Relaxed structures: P4/nmm CaHI(001) on I41/amd BaCu2O2(001)

2 cells of CaHI(001) on 1 of BaCu2O2(001), with [1-10] along [100]; the film is strained by +0.3% and +0.3% in the plane and −0.3% along its normal. The learned potential PET-MAD placed the film on the substrate, for up to three pairs of terminations. DFT then relaxed up to 6 Å on each side of the interface, with the rest of the substrate held and the rest of the film rigid, and the same atoms of each slab alone.

The interface (8 Ba, 12 Ca, 16 Cu, 12 H, 12 I and 16 O atoms), relaxed in r2SCAN+rVV10:
76
Lattice="5.6927 0 0 0 5.6927 0 0 0 57.6" pbc="T T F"
Ba 2.846 5.625 6.921
O 5.657 0.018 6.958
Cu 5.679 1.822 6.987
O 2.84 2.892 7.338
Cu 1.48 2.893 8.53
Cu 4.196 2.895 8.537
O 2.843 0.006 9.639
Ba 5.687 0.007 9.561
O 5.687 2.953 9.598
Cu 2.845 1.444 10.797
Cu 2.845 4.246 10.785
O 2.846 2.846 11.998
Ba 0 2.846 12.101
O 0 0 12.205
Cu 1.423 0 13.355
Cu 4.269 0 13.355
O 2.846 0 14.504
Ba 2.846 2.846 14.608
O 0 2.846 14.712
Cu 0 1.423 15.861
Cu 0 4.269 15.861
O 0 0 17.011
Ba 2.846 0 17.115
O 2.846 2.846 17.218
Cu 1.423 2.846 18.368
Cu 4.269 2.846 18.368
O 0 2.846 19.518
Ba 0 0 19.621
O 2.846 0 19.725
Cu 2.837 1.424 20.873
Cu 2.836 4.276 20.879
O 2.827 2.849 22.023
O 5.679 0.029 22.214
Ba 5.672 2.834 22.164
Cu 1.42 5.67 23.346
Cu 4.253 5.669 23.353
O 2.837 5.677 24.482
Ba 2.815 2.73 24.6
O 0.108 3.046 24.718
Cu 5.668 4.76 25.275
I 5.548 0.691 27.381
I 2.693 3.642 27.863
Ca 2.692 0.772 29.228
Ca 5.539 3.631 29.172
H 1.238 2.168 30.397
H 4.147 2.167 30.396
H 1.246 5.061 30.412
H 4.138 5.062 30.412
Ca 5.538 0.769 31.648
Ca 2.692 3.616 31.59
I 2.692 0.77 33.177
I 5.538 3.616 33.177
I 5.538 0.77 36.351
I 2.692 3.616 36.351
Ca 2.692 0.77 37.917
Ca 5.538 3.616 37.917
H 1.269 2.193 39.128
H 4.115 2.193 39.128
H 1.269 5.039 39.128
H 4.115 5.039 39.128
Ca 5.538 0.77 40.338
Ca 2.692 3.616 40.338
I 2.692 0.77 41.905
I 5.538 3.616 41.905
I 5.538 0.77 45.079
I 2.692 3.616 45.079
Ca 2.692 0.77 46.645
Ca 5.538 3.616 46.645
H 1.268 2.193 47.853
H 4.116 2.195 47.851
H 1.27 5.041 47.851
H 4.114 5.039 47.853
Ca 5.54 0.773 49.059
Ca 2.693 3.619 49.059
I 2.695 0.773 50.647
I 5.541 3.619 50.647

The strained slab of P4/nmm CaHI(001) alone (12 Ca, 12 H and 12 I atoms), relaxed in r2SCAN+rVV10:
36
Lattice="5.6927 0 0 0 5.6927 0 0 0 38.4" pbc="T T F"
I 5.536 0.777 7.693
I 2.692 3.624 7.692
Ca 2.685 0.778 9.279
Ca 5.533 3.628 9.28
H 1.262 2.199 10.485
H 4.109 2.199 10.484
H 1.261 5.044 10.482
H 4.109 5.046 10.487
Ca 5.533 0.776 11.691
Ca 2.685 3.62 11.693
I 2.688 0.773 13.239
I 5.535 3.619 13.239
I 5.535 0.773 16.413
I 2.688 3.619 16.413
Ca 2.688 0.773 17.979
Ca 5.535 3.619 17.979
H 1.265 2.196 19.189
H 4.112 2.196 19.189
H 1.265 5.042 19.189
H 4.112 5.042 19.189
Ca 5.535 0.773 20.4
Ca 2.688 3.619 20.4
I 2.688 0.773 21.966
I 5.535 3.619 21.966
I 5.535 0.773 25.14
I 2.688 3.619 25.14
Ca 2.688 0.773 26.707
Ca 5.535 3.619 26.707
H 1.264 2.196 27.915
H 4.112 2.198 27.913
H 1.266 5.045 27.913
H 4.11 5.043 27.915
Ca 5.536 0.776 29.121
Ca 2.689 3.623 29.121
I 2.691 0.776 30.708
I 5.537 3.622 30.708
